Relaxed structures from a DFT study of N on C's site at the C core of the Lomer edge dislocation in SiC (F-43m)

They can include metastable forms and reference structures, such as a clean host or a free molecule. Learned potentials proposed many of the starting structures, and made any amorphous part.

The defect in the dipole's cell (C279NSi280, charge +1), relaxed in r2SCAN:
560
Lattice="15.3561 -15.482 -1.5404 15.3562 15.482 1.5401 0 0 12.3218" pbc="T T T"
Si 15.31 -13.821 0
C 13.905 -12.653 0
C 16.963 -12.725 0
Si 15.748 -9.397 0
Si 18.828 -9.443 0
Si 12.739 -9.319 0
Si 9.729 -9.198 0
C 20.431 -8.353 0
C 14.275 -8.265 0
C 17.313 -8.304 0
C 8.187 -8.194 0
C 11.269 -8.21 0
Si 6.649 -5.159 0
Si 9.726 -5.159 0
Si 12.734 -5.071 0
Si 15.731 -4.988 0
Si 18.82 -4.948 0
Si 21.965 -4.88 0
Si 25.122 -4.88 0
C 8.187 -4.176 0
C 5.178 -4.059 0
C 11.197 -4.059 0
C 14.164 -3.907 0
C 17.215 -3.859 0
C 20.339 -3.788 0
C 26.748 -3.788 0
C 23.544 -3.689 0
Si 7.037 -1.038 0
Si 9.337 -1.038 0
Si 4.177 -0.677 0
Si 12.198 -0.677 0
Si 1.125 -0.583 0.001
Si 15.249 -0.583 0
Si 18.353 -0.516 0.001
Si 28.734 -0.516 0
Si 21.545 -0.364 0.002
Si 25.543 -0.364 0.002
C 15.064 -14.906 1.541
Si 14.076 -11.565 1.542
Si 17.123 -11.632 1.541
C 18.758 -10.561 1.54
C 15.662 -10.49 1.54
C 12.675 -10.376 1.539
Si 8.187 -7.178 1.541
Si 11.272 -7.185 1.54
Si 14.287 -7.195 1.541
Si 17.325 -7.192 1.54
Si 20.434 -7.204 1.54
Si 23.543 -7.208 1.54
C 6.64 -6.177 1.54
C 9.734 -6.177 1.54
C 12.777 -6.12 1.54
C 15.787 -6.082 1.54
C 18.867 -6.074 1.54
C 21.988 -6.034 1.54
Si 8.187 -3.173 1.541
Si 5.25 -3.015 1.541
Si 11.124 -3.015 1.541
Si 14.04 -2.821 1.541
Si 17.094 -2.759 1.54
Si 20.253 -2.667 1.54
Si 26.834 -2.667 1.54
Si 23.544 -2.539 1.54
C 6.771 -2.048 1.541
C 9.603 -2.048 1.541
C 3.929 -1.758 1.541
C 12.446 -1.758 1.541
C 15.465 -1.67 1.541
C 18.559 -1.61 1.54
C 28.528 -1.61 1.54
C 21.771 -1.474 1.54
C 25.316 -1.475 1.54
Si 6.233 1.435 1.541
Si 10.142 1.435 1.541
Si 3.045 1.597 1.541
Si 13.329 1.597 1.54
Si 16.421 1.661 1.54
Si 19.441 1.756 1.54
Si 27.646 1.757 1.54
Si 22.241 2.071 1.54
Si 24.846 2.071 1.54
C 8.187 2.409 1.54
C 4.777 2.655 1.54
C 11.597 2.655 1.54
C 14.768 2.756 1.54
C 17.826 2.829 1.541
C 20.723 3.051 1.54
C 26.364 3.051 1.54
N 23.543 3.298 1.54
Si 6.622 5.945 1.54
Si 9.753 5.945 1.54
Si 12.903 6.039 1.54
Si 15.983 6.085 1.54
Si 18.991 6.163 1.54
Si 22.002 6.284 1.54
C 8.187 7.111 1.54
C 11.299 7.129 1.54
C 14.418 7.177 1.541
C 17.455 7.216 1.54
C 20.462 7.272 1.54
Si 18.996 10.411 1.54
Si 12.911 10.534 1.541
Si 16 10.493 1.541
C 14.516 11.623 1.541
C 17.567 11.575 1.54
Si 15.316 -13.821 3.081
C 13.916 -12.653 3.081
C 16.968 -12.725 3.081
Si 15.748 -9.397 3.081
Si 18.828 -9.443 3.081
Si 12.739 -9.32 3.081
Si 9.725 -9.213 3.079
C 20.431 -8.352 3.081
C 14.275 -8.266 3.08
C 17.313 -8.304 3.08
C 8.187 -8.201 3.076
C 11.265 -8.216 3.075
Si 6.649 -5.16 3.081
Si 9.726 -5.16 3.081
Si 12.734 -5.072 3.081
Si 15.731 -4.989 3.081
Si 18.819 -4.948 3.081
Si 21.965 -4.88 3.08
Si 25.122 -4.88 3.08
C 8.187 -4.177 3.081
C 5.178 -4.059 3.081
C 11.196 -4.059 3.081
C 14.163 -3.907 3.081
C 17.215 -3.859 3.08
C 20.339 -3.788 3.08
C 26.748 -3.788 3.08
C 23.543 -3.69 3.08
Si 7.037 -1.038 3.081
Si 9.337 -1.039 3.081
Si 4.177 -0.677 3.081
Si 12.198 -0.677 3.081
Si 1.126 -0.583 3.081
Si 15.249 -0.583 3.081
Si 18.353 -0.516 3.08
Si 28.734 -0.516 3.08
Si 21.544 -0.364 3.078
Si 25.543 -0.364 3.078
C 5.895 0.377 3.081
C 10.479 0.377 3.081
C 2.797 0.515 3.081
C 13.578 0.515 3.081
C 16.667 0.576 3.081
C 19.764 0.675 3.08
C 27.323 0.675 3.08
C 22.726 1.089 3.069
C 24.362 1.089 3.069
Si 8.187 3.577 3.081
Si 4.907 3.761 3.081
Si 11.468 3.761 3.081
Si 14.608 3.849 3.081
Si 17.655 3.917 3.082
Si 20.601 4.097 3.086
Si 26.486 4.097 3.086
Si 23.544 4.29 3.092
C 6.596 4.783 3.081
C 9.779 4.783 3.081
C 12.972 4.921 3.081
C 16.069 4.991 3.08
C 19.056 5.106 3.08
C 22.022 5.249 3.063
C 25.065 5.249 3.063
Si 11.296 8.278 3.081
Si 14.406 8.289 3.081
Si 17.443 8.286 3.081
Si 20.459 8.297 3.08
C 9.743 9.448 3.081
C 12.864 9.408 3.081
C 15.944 9.399 3.081
C 18.954 9.362 3.081
Si 14.636 12.723 3.081
Si 17.691 12.661 3.081
C 16.266 13.812 3.081
C 15.067 -14.906 4.621
Si 14.077 -11.564 4.622
Si 17.125 -11.632 4.621
C 18.76 -10.56 4.621
C 15.665 -10.49 4.621
C 12.678 -10.375 4.621
Si 8.187 -7.185 4.621
Si 11.27 -7.19 4.619
Si 14.287 -7.196 4.621
Si 17.325 -7.192 4.621
Si 20.435 -7.204 4.621
Si 23.543 -7.208 4.621
C 6.641 -6.18 4.62
C 9.733 -6.18 4.62
C 12.775 -6.123 4.619
C 15.787 -6.082 4.621
C 18.867 -6.074 4.621
C 21.988 -6.034 4.621
Si 8.187 -3.174 4.622
Si 5.251 -3.016 4.621
Si 11.124 -3.016 4.621
Si 14.039 -2.822 4.621
Si 17.094 -2.758 4.621
Si 20.254 -2.665 4.619
Si 26.834 -2.665 4.619
Si 23.544 -2.536 4.62
C 6.771 -2.049 4.621
C 9.603 -2.049 4.621
C 3.929 -1.759 4.621
C 12.445 -1.759 4.621
C 15.464 -1.67 4.621
C 18.559 -1.609 4.62
C 28.528 -1.61 4.62
C 21.773 -1.471 4.618
C 25.314 -1.472 4.618
Si 6.234 1.435 4.621
Si 10.14 1.435 4.621
Si 3.048 1.597 4.621
Si 13.326 1.597 4.621
Si 16.414 1.661 4.622
Si 19.433 1.757 4.624
Si 27.655 1.757 4.624
Si 22.247 2.084 4.627
Si 24.84 2.084 4.627
C 8.187 2.409 4.621
C 4.779 2.655 4.621
C 11.596 2.655 4.621
C 14.763 2.757 4.621
C 17.815 2.829 4.621
C 20.699 3.047 4.622
C 26.388 3.047 4.622
C 23.544 3.315 4.607
Si 6.622 5.945 4.621
Si 9.753 5.945 4.621
Si 12.903 6.039 4.621
Si 15.982 6.085 4.621
Si 18.991 6.162 4.621
Si 22.006 6.269 4.619
C 8.187 7.111 4.621
C 11.299 7.129 4.621
C 14.418 7.177 4.621
C 17.456 7.216 4.62
C 20.465 7.266 4.615
Si 18.997 10.41 4.621
Si 12.911 10.534 4.621
Si 16 10.493 4.621
C 14.516 11.623 4.621
C 17.567 11.575 4.621
Si 15.317 -13.821 6.161
C 13.917 -12.653 6.161
C 16.969 -12.725 6.161
Si 15.749 -9.397 6.161
Si 18.828 -9.442 6.161
Si 12.74 -9.319 6.161
Si 9.729 -9.209 6.161
C 20.432 -8.352 6.161
C 14.277 -8.265 6.161
C 17.314 -8.304 6.161
C 8.187 -8.2 6.161
C 11.269 -8.212 6.161
Si 6.649 -5.163 6.161
Si 9.725 -5.163 6.161
Si 12.733 -5.074 6.161
Si 15.731 -4.989 6.161
Si 18.82 -4.947 6.161
Si 21.965 -4.879 6.161
Si 25.122 -4.879 6.161
C 8.187 -4.179 6.161
C 5.179 -4.061 6.161
C 11.196 -4.061 6.161
C 14.162 -3.909 6.161
C 17.214 -3.859 6.161
C 20.34 -3.787 6.16
C 26.747 -3.787 6.16
C 23.544 -3.689 6.16
Si 7.038 -1.038 6.161
Si 9.337 -1.039 6.161
Si 4.178 -0.677 6.161
Si 12.197 -0.677 6.161
Si 1.127 -0.583 6.161
Si 15.248 -0.583 6.161
Si 18.351 -0.516 6.161
Si 28.736 -0.516 6.161
Si 21.546 -0.365 6.162
Si 25.541 -0.365 6.162
C 5.896 0.377 6.161
C 10.478 0.377 6.161
C 2.798 0.515 6.161
C 13.576 0.515 6.161
C 16.664 0.576 6.161
C 19.76 0.673 6.161
C 27.327 0.673 6.161
C 22.725 1.069 6.159
C 24.362 1.069 6.159
Si 8.187 3.577 6.161
Si 4.907 3.761 6.161
Si 11.467 3.761 6.161
Si 14.606 3.85 6.161
Si 17.653 3.918 6.162
Si 20.604 4.1 6.164
Si 26.483 4.1 6.164
Si 23.544 4.287 6.161
C 6.596 4.783 6.161
C 9.778 4.783 6.161
C 12.971 4.921 6.161
C 16.066 4.992 6.161
C 19.052 5.107 6.161
C 22.014 5.264 6.158
C 25.073 5.264 6.158
Si 11.296 8.278 6.161
Si 14.406 8.289 6.161
Si 17.443 8.286 6.161
Si 20.461 8.292 6.159
C 9.743 9.448 6.161
C 12.864 9.408 6.161
C 15.944 9.399 6.161
C 18.956 9.359 6.159
Si 14.637 12.724 6.161
Si 17.691 12.66 6.161
C 16.267 13.812 6.161
C 15.067 -14.906 7.701
Si 14.077 -11.564 7.701
Si 17.125 -11.632 7.701
C 18.76 -10.56 7.701
C 15.665 -10.49 7.701
C 12.678 -10.375 7.701
Si 8.187 -7.185 7.702
Si 11.27 -7.19 7.703
Si 14.287 -7.196 7.702
Si 17.325 -7.192 7.701
Si 20.435 -7.203 7.701
Si 23.543 -7.207 7.701
C 6.641 -6.18 7.703
C 9.733 -6.18 7.703
C 12.775 -6.123 7.703
C 15.787 -6.082 7.702
C 18.867 -6.073 7.701
C 21.988 -6.033 7.701
Si 8.187 -3.174 7.701
Si 5.251 -3.016 7.701
Si 11.124 -3.016 7.701
Si 14.039 -2.822 7.701
Si 17.094 -2.759 7.701
Si 20.254 -2.666 7.701
Si 26.834 -2.666 7.701
Si 23.544 -2.537 7.701
C 6.771 -2.049 7.701
C 9.603 -2.049 7.701
C 3.93 -1.759 7.701
C 12.445 -1.759 7.701
C 15.463 -1.671 7.701
C 18.558 -1.61 7.701
C 28.529 -1.61 7.701
C 21.77 -1.477 7.701
C 25.317 -1.477 7.701
Si 6.234 1.435 7.701
Si 10.14 1.435 7.701
Si 3.049 1.598 7.701
Si 13.326 1.598 7.701
Si 16.414 1.661 7.701
Si 19.434 1.758 7.701
Si 27.654 1.758 7.701
Si 22.252 2.085 7.701
Si 24.836 2.085 7.701
C 8.187 2.409 7.701
C 4.779 2.655 7.701
C 11.595 2.655 7.701
C 14.762 2.757 7.701
C 17.814 2.829 7.701
C 20.7 3.046 7.701
C 26.387 3.047 7.701
C 23.544 3.319 7.701
Si 6.622 5.945 7.701
Si 9.753 5.945 7.702
Si 12.902 6.039 7.702
Si 15.981 6.085 7.701
Si 18.99 6.163 7.701
Si 22.002 6.273 7.701
C 8.187 7.112 7.702
C 11.299 7.13 7.701
C 14.417 7.178 7.702
C 17.454 7.217 7.701
C 20.462 7.27 7.701
Si 18.998 10.408 7.701
Si 12.911 10.534 7.701
Si 16 10.493 7.701
C 14.517 11.623 7.701
C 17.568 11.573 7.701
Si 15.316 -13.821 9.241
C 13.916 -12.653 9.241
C 16.968 -12.725 9.241
Si 15.748 -9.397 9.241
Si 18.828 -9.443 9.241
Si 12.739 -9.32 9.241
Si 9.725 -9.213 9.243
C 20.431 -8.352 9.242
C 14.275 -8.266 9.242
C 17.313 -8.304 9.242
C 8.187 -8.201 9.246
C 11.265 -8.216 9.248
Si 6.649 -5.16 9.241
Si 9.726 -5.16 9.241
Si 12.734 -5.072 9.241
Si 15.731 -4.988 9.242
Si 18.82 -4.947 9.242
Si 21.965 -4.879 9.242
Si 25.121 -4.879 9.242
C 8.187 -4.177 9.241
C 5.178 -4.059 9.242
C 11.196 -4.059 9.241
C 14.163 -3.907 9.242
C 17.215 -3.859 9.242
C 20.34 -3.787 9.242
C 26.747 -3.787 9.243
C 23.544 -3.689 9.242
Si 7.038 -1.039 9.241
Si 9.337 -1.039 9.241
Si 4.178 -0.677 9.241
Si 12.197 -0.677 9.241
Si 1.127 -0.583 9.241
Si 15.248 -0.583 9.241
Si 18.351 -0.516 9.241
Si 28.736 -0.516 9.241
Si 21.546 -0.365 9.241
Si 25.541 -0.365 9.241
C 5.896 0.377 9.242
C 10.478 0.377 9.242
C 2.798 0.515 9.242
C 13.576 0.515 9.241
C 16.664 0.576 9.241
C 19.76 0.673 9.241
C 27.327 0.673 9.241
C 22.725 1.069 9.244
C 24.362 1.069 9.244
Si 8.187 3.577 9.242
Si 4.908 3.761 9.242
Si 11.467 3.761 9.242
Si 14.606 3.85 9.241
Si 17.653 3.918 9.241
Si 20.604 4.1 9.239
Si 26.483 4.1 9.239
Si 23.544 4.287 9.242
C 6.596 4.783 9.242
C 9.778 4.783 9.242
C 12.971 4.921 9.242
C 16.066 4.992 9.242
C 19.052 5.107 9.242
C 22.014 5.264 9.244
C 25.073 5.264 9.244
Si 11.296 8.279 9.242
Si 14.405 8.29 9.242
Si 17.443 8.286 9.242
Si 20.461 8.292 9.243
C 9.743 9.449 9.242
C 12.864 9.409 9.242
C 15.944 9.4 9.242
C 18.956 9.359 9.243
Si 14.637 12.723 9.242
Si 17.692 12.66 9.241
C 16.267 13.811 9.241
C 15.064 -14.906 10.782
Si 14.076 -11.565 10.78
Si 17.123 -11.632 10.782
C 18.758 -10.561 10.782
C 15.662 -10.49 10.782
C 12.675 -10.376 10.783
Si 8.187 -7.178 10.781
Si 11.272 -7.185 10.782
Si 14.288 -7.195 10.782
Si 17.325 -7.192 10.782
Si 20.434 -7.204 10.782
Si 23.543 -7.208 10.782
C 6.641 -6.177 10.782
C 9.734 -6.177 10.782
C 12.777 -6.12 10.782
C 15.787 -6.082 10.782
C 18.867 -6.074 10.782
C 21.988 -6.034 10.782
Si 8.187 -3.173 10.782
Si 5.25 -3.015 10.782
Si 11.124 -3.015 10.782
Si 14.04 -2.821 10.782
Si 17.094 -2.758 10.782
Si 20.254 -2.665 10.783
Si 26.833 -2.665 10.783
Si 23.544 -2.536 10.783
C 6.771 -2.048 10.782
C 9.603 -2.048 10.782
C 3.929 -1.758 10.782
C 12.445 -1.758 10.782
C 15.464 -1.67 10.782
C 18.559 -1.609 10.782
C 28.528 -1.609 10.782
C 21.773 -1.471 10.784
C 25.314 -1.472 10.784
Si 6.234 1.435 10.782
Si 10.14 1.435 10.782
Si 3.048 1.597 10.782
Si 13.326 1.597 10.782
Si 16.414 1.661 10.781
Si 19.433 1.757 10.779
Si 27.655 1.757 10.779
Si 22.247 2.084 10.776
Si 24.84 2.084 10.776
C 8.187 2.409 10.782
C 4.779 2.655 10.782
C 11.596 2.655 10.782
C 14.763 2.757 10.782
C 17.815 2.829 10.782
C 20.699 3.047 10.781
C 26.388 3.047 10.781
C 23.544 3.315 10.795
Si 6.622 5.945 10.782
Si 9.753 5.945 10.782
Si 12.903 6.039 10.782
Si 15.982 6.085 10.782
Si 18.991 6.162 10.781
Si 22.006 6.269 10.783
C 8.187 7.112 10.782
C 11.299 7.13 10.782
C 14.418 7.178 10.782
C 17.455 7.216 10.783
C 20.465 7.266 10.788
Si 18.997 10.41 10.782
Si 12.911 10.535 10.782
Si 16 10.493 10.782
C 14.516 11.623 10.782
C 17.567 11.575 10.782
C 5.895 0.377 12.322
C 10.479 0.377 12.322
C 2.796 0.515 12.322
C 13.578 0.515 12.322
C 16.667 0.576 12.322
C 19.764 0.675 12.323
C 27.323 0.675 12.323
C 22.726 1.089 12.334
C 24.361 1.089 12.334
Si 8.187 3.577 12.322
Si 4.907 3.761 12.322
Si 11.468 3.761 12.322
Si 14.608 3.849 12.322
Si 17.655 3.917 12.321
Si 20.601 4.097 12.316
Si 26.486 4.097 12.316
Si 23.544 4.29 12.311
C 6.596 4.783 12.322
C 9.779 4.783 12.322
C 12.972 4.921 12.322
C 16.069 4.991 12.322
C 19.056 5.106 12.323
C 22.022 5.249 12.339
C 25.065 5.249 12.339
Si 11.296 8.278 12.322
Si 14.406 8.289 12.322
Si 17.443 8.286 12.322
Si 20.459 8.297 12.322
C 9.743 9.448 12.322
C 12.864 9.408 12.322
C 15.944 9.4 12.322
C 18.954 9.362 12.322
Si 14.636 12.724 12.322
Si 17.691 12.661 12.322
C 16.266 13.812 12.322
